Relaxed crystal structures

SrMg5Si2 (Immm), relaxed in r2SCAN:
{"group": "Immm", "cell": {"a": 4.291, "b": 8.048, "c": 10.61}, "sites": [["Sr", "2a", 0, 0, 0], ["Mg", "2d", 0.5, 0, 0.5], ["Mg", "8l", 0, 0.1842, 0.3475], ["Si", "4j", 0.5, 0, 0.2436]]}
